Computed properties of Tl2SnF2BrCl3 (C2)

Tl2SnF2BrCl3 was built from Tl2SnF2Cl4 (C2/m; itself a constructed crystal) by replacing 25% of the Cl by Br in an ordered pattern.

The geometry is from r2SCAN+rVV10 (VASP, 520 eV cutoff) under symmetry constraints. Single-point runs followed with the hybrid HSE06 (VASP). Values from rev-vdW-DF2 (VASP) follow a separate relaxation.

Computing times, on virtual CPUs of a shared Intel Xeon server
Method | k-points | One run
r2SCAN+rVV10 (VASP) | 5×5×5 | 3.7 min on 12 CPUs
rev-vdW-DF2 (VASP) | 5×5×5 | 3.4 min on 12 CPUs
HSE06 (VASP) | 3×3×3 | 3.2 min on 16 CPUs
One run is the wall time to compute the 9-atom cell from scratch, at fixed geometry with those k-points, plus any analysis of its bands, orbitals and charges, which differs between methods.

Spin-orbit coupling is left out of the properties listed below, though the crystal holds Tl. The formation energy's elemental references include the Br2 molecule.

Property | r2SCAN+rVV10 | HSE06 | rev-vdW-DF2
Band gap (eV) | 3.03 | 3.67 | 2.41
Formation energy (eV/atom) | −1.641 | n/a | −1.518
Volume per atom (Å³) | 24.98 | n/a | 25.64
Harmonic-mean electron mass (m_e) | 0.745 | n/a | n/a
Harmonic-mean hole mass (m_e) | 0.76 | n/a | n/a

In r2SCAN+rVV10 the gap is indirect; the valence edge is mainly Tl s, Br p and Cl p; the conduction edge is mainly Sn s and Cl p.

The crystal is monoclinic (C2). Its primitive cell in POSCAR format:
Tl2SnF2BrCl3
1.0
0.5705 -6.647 -0.0449
-6.6714 0.0006 -0.0449
3.0418 3.3138 -5.0245
F Br Cl Sn Tl
2 1 3 1 2
Direct
0.1675 0.1634 0.401
0.8366 0.8325 0.599
0.7382 0.2618 0.5
0.25 0.75 0.5
0.2876 0.2855 0.9708
0.7145 0.7124 0.0292
0.0022 0.9978 0.5
0.7912 0.2088 0
0.2122 0.7878 0

Sn has 1 Br at 2.60, 3 Cl at 2.44 and 2 F at 2.00 Å.